Crystal record: Ca8Pt (Fm-3m)

This crystal was modelled from Ca8Rh (Fm-3m; itself a constructed crystal) by replacing Rh by Co, then replacing Co by Pt.

Method
The geometry is from r2SCAN (our DFT code, 500 eV cutoff) under symmetry constraints. Single-point runs followed with the hybrid HSE06 (our DFT code). Values from PBEsol (our DFT code) and the machine-learned potential PET-OMat-S follow a separate relaxation.

Computing times, on virtual CPUs of a shared AMD EPYC server
Method | k-points | One run
r2SCAN (our DFT code) | 5×5×5 | 24 s on 1 CPU
r2SCAN (VASP) | 5×5×5 | not given
PBEsol (our DFT code) | 5×5×5 | 20 s on 1 CPU
TPSS (VASP) | 5×5×5 | not given
HSE06 (our DFT code) | 5×5×5 | 38 s on 6 CPUs
PET-OMat-S | n/a | under 1 s on 1 CPU
One run is the wall time to compute the 9-atom cell from scratch, at fixed geometry with those k-points, plus any analysis of its bands, orbitals and charges, which differs between methods.

HSE06 tends to make a metal's bands too wide and its moments too large, so a GGA is often nearer to measurement. The density of states is a broadened average over interpolated bands, and can be 20% or more from the value at the Fermi level itself.

Structure
data_Ca8Pt
_symmetry_space_group_name_H-M 'Fm-3m'
_symmetry_Int_Tables_number 225
_cell_length_a 11.249
_cell_length_b 11.249
_cell_length_c 11.249
_cell_angle_alpha 90
_cell_angle_beta 90
_cell_angle_gamma 90
loop_
_atom_site_label
_atom_site_fract_x
_atom_site_fract_y
_atom_site_fract_z
Ca1 0.25 0.25 0.25
Ca2 0 0 0.2491
Pt1 0 0 0

Stability
At 0 K, PBEsol finds no imaginary vibration at the zone centre.

Properties
Property | r2SCAN | HSE06 | PBEsol | PET-OMat-S
Formation energy (eV/atom) | −0.279 | n/a | −0.245 | −0.256
Volume per atom (Å³) | 39.54 | n/a | 37.54 | 39.24
Bulk modulus (GPa) | n/a | n/a | 21 | 19
Density of states at E_F (states/eV per atom) | 0.85 | 0.70 | 0.96 | n/a
Shear modulus (GPa) | n/a | n/a | 11 | 9
Debye temperature from elasticity (K) | n/a | n/a | 203 | 193
Highest phonon at Γ (cm⁻¹) | n/a | n/a | 220 | 211

It has no band gap in r2SCAN. It has none in HSE06 either.